Relaxed structures from a DFT study of BBr adsorbed on Mo(321)

They can include metastable forms and reference structures, such as a clean host or a free molecule. Learned potentials proposed many of the starting structures, and made any amorphous part.

A slab (BBrMo66), relaxed in rev-vdW-DF2 with the first 30 atoms held:
68
Lattice="9.9571 0 0 -1.9914 11.1768 0 0 0 22.5" pbc="T T F"
Mo 0 0 6
Mo 7.966 1.863 6
Mo 5.974 3.726 6
Mo 3.983 5.588 6
Mo 1.991 7.451 6
Mo 0 9.314 6
Mo 2.987 0.532 6.841
Mo 0.996 2.395 6.841
Mo 8.961 4.258 6.841
Mo 6.97 6.121 6.841
Mo 4.978 7.983 6.841
Mo 2.987 9.846 6.841
Mo 5.974 1.065 7.683
Mo 3.983 2.927 7.683
Mo 1.991 4.79 7.683
Mo 0 6.653 7.683
Mo 7.966 8.516 7.683
Mo 5.974 10.379 7.683
Mo 8.961 1.597 8.525
Mo 6.97 3.46 8.525
Mo 4.978 5.322 8.525
Mo 2.987 7.185 8.525
Mo 0.996 9.048 8.525
Mo -0.996 10.911 8.525
Mo 3.983 0.266 9.366
Mo 1.991 2.129 9.366
Mo 0 3.992 9.366
Mo 7.966 5.854 9.366
Mo 5.974 7.717 9.366
Mo 3.983 9.58 9.366
Mo 6.974 0.795 10.184
Mo 4.994 2.663 10.22
Mo 3.008 4.524 10.219
Mo 1.019 6.375 10.221
Mo -0.97 8.239 10.221
Mo 6.984 10.104 10.213
Mo 0.04 1.296 11.064
Mo 8.004 3.173 11.067
Mo 6.017 5.039 11.066
Mo 4.027 6.899 11.073
Mo 2.044 8.752 11.075
Mo 0.045 10.621 11.059
Mo 4.981 0.008 11.864
Mo 3.027 1.86 11.89
Mo 1.029 3.686 11.922
Mo -0.96 5.548 11.919
Mo 7.006 7.433 11.923
Mo 5.018 9.319 11.932
Mo 7.924 0.533 12.701
Mo 5.972 2.397 12.763
Mo 3.99 4.271 12.787
Mo 2.017 6.103 12.773
Mo 0.055 7.942 12.784
Mo 8.065 9.774 12.779
Mo 0.956 1.041 13.525
Mo 8.918 2.922 13.533
Mo 6.944 4.793 13.482
Mo 4.953 6.673 13.472
Mo 3 8.55 13.473
Mo 1.012 10.403 13.451
Mo 3.973 1.563 14.228
Mo 1.95 3.435 14.235
Mo -0.018 5.264 14.228
Mo 7.928 7.168 14.232
Mo 6.05 9.121 14.329
Mo 3.902 10.98 14.299
B 7.176 11.145 14.349
Br 4.711 9.877 16.508

A slab (BBrMo66), relaxed in rev-vdW-DF2 with the first 30 atoms held:
68
Lattice="9.9571 0 0 -1.9914 11.1768 0 0 0 22.5" pbc="T T F"
Mo 0 0 6
Mo 7.966 1.863 6
Mo 5.974 3.726 6
Mo 3.983 5.588 6
Mo 1.991 7.451 6
Mo 0 9.314 6
Mo 2.987 0.532 6.841
Mo 0.996 2.395 6.841
Mo 8.961 4.258 6.841
Mo 6.97 6.121 6.841
Mo 4.978 7.983 6.841
Mo 2.987 9.846 6.841
Mo 5.974 1.065 7.683
Mo 3.983 2.927 7.683
Mo 1.991 4.79 7.683
Mo 0 6.653 7.683
Mo 7.966 8.516 7.683
Mo 5.974 10.379 7.683
Mo 8.961 1.597 8.525
Mo 6.97 3.46 8.525
Mo 4.978 5.322 8.525
Mo 2.987 7.185 8.525
Mo 0.996 9.048 8.525
Mo -0.996 10.911 8.525
Mo 3.983 0.266 9.366
Mo 1.991 2.129 9.366
Mo 0 3.992 9.366
Mo 7.966 5.854 9.366
Mo 5.974 7.717 9.366
Mo 3.983 9.58 9.366
Mo 6.992 0.798 10.219
Mo 5 2.655 10.205
Mo 2.995 4.526 10.183
Mo 1.009 6.381 10.223
Mo -0.984 8.247 10.224
Mo 6.989 10.1 10.225
Mo 0.051 1.297 11.071
Mo 8.013 3.172 11.071
Mo 6.021 5.029 11.065
Mo 4.021 6.913 11.064
Mo 2.024 8.764 11.062
Mo 0.039 10.62 11.075
Mo 3.036 1.849 11.905
Mo 1.015 3.709 11.899
Mo -0.959 5.58 11.898
Mo 6.99 7.421 11.945
Mo 4.985 9.304 11.869
Mo 3.023 11.155 11.913
Mo 3.956 4.273 12.656
Mo 8.014 0.487 12.778
Mo 6.05 2.342 12.787
Mo 1.975 6.137 12.758
Mo -0.004 7.989 12.794
Mo 7.956 9.822 12.777
Mo 1.014 1.083 13.492
Mo 8.978 2.948 13.472
Mo 6.919 4.759 13.541
Mo 4.936 6.684 13.504
Mo 2.976 8.534 13.467
Mo 0.953 10.402 13.476
Mo 2.037 3.48 14.227
Mo -0.021 5.302 14.227
Mo 3.972 10.863 14.227
Mo 4.019 1.695 14.272
Mo 7.969 7.11 14.294
Mo 5.938 9.043 14.312
B 5.098 3.706 14.389
Br 7.085 8.227 16.485

A slab (BBrMo66), relaxed in rev-vdW-DF2 with the first 30 atoms held:
68
Lattice="9.9571 0 0 -1.9914 11.1768 0 0 0 22.5" pbc="T T F"
Mo 0 0 6
Mo 7.966 1.863 6
Mo 5.974 3.726 6
Mo 3.983 5.588 6
Mo 1.991 7.451 6
Mo 0 9.314 6
Mo 2.987 0.532 6.841
Mo 0.996 2.395 6.841
Mo 8.961 4.258 6.841
Mo 6.97 6.121 6.841
Mo 4.978 7.983 6.841
Mo 2.987 9.846 6.841
Mo 5.974 1.065 7.683
Mo 3.983 2.927 7.683
Mo 1.991 4.79 7.683
Mo 0 6.653 7.683
Mo 7.966 8.516 7.683
Mo 5.974 10.379 7.683
Mo 8.961 1.597 8.525
Mo 6.97 3.46 8.525
Mo 4.978 5.322 8.525
Mo 2.987 7.185 8.525
Mo 0.996 9.048 8.525
Mo -0.996 10.911 8.525
Mo 3.983 0.266 9.366
Mo 1.991 2.129 9.366
Mo 0 3.992 9.366
Mo 7.966 5.854 9.366
Mo 5.974 7.717 9.366
Mo 3.983 9.58 9.366
Mo 6.991 0.793 10.223
Mo 5.002 2.65 10.208
Mo 2.996 4.52 10.177
Mo 1.012 6.377 10.221
Mo -0.977 8.241 10.217
Mo 6.99 10.103 10.219
Mo 0.045 1.305 11.071
Mo 8.009 3.181 11.079
Mo 6.024 5.019 11.062
Mo 4.025 6.899 11.074
Mo 2.032 8.76 11.066
Mo 0.036 10.621 11.074
Mo 3.029 1.837 11.9
Mo 1.033 3.706 11.905
Mo -0.958 5.569 11.915
Mo 7.005 7.409 11.928
Mo 5.013 9.294 11.911
Mo 3.025 11.145 11.909
Mo 3.973 4.267 12.682
Mo 8.009 0.526 12.779
Mo 6.036 2.362 12.808
Mo 1.991 6.12 12.764
Mo 0.005 7.999 12.788
Mo 7.975 9.839 12.767
Mo 1.005 1.092 13.5
Mo 8.988 2.95 13.488
Mo 4.929 6.696 13.495
Mo 2.945 8.536 13.49
Mo 0.944 10.364 13.49
Mo 6.923 4.74 13.572
Mo 4.019 1.608 14.239
Mo 2.049 3.474 14.24
Mo 0.012 5.301 14.218
Mo 7.947 7.195 14.227
Mo 5.945 9.041 14.222
Mo 3.943 10.884 14.232
B 5.022 3.641 14.517
Br 5.929 4.644 16.108
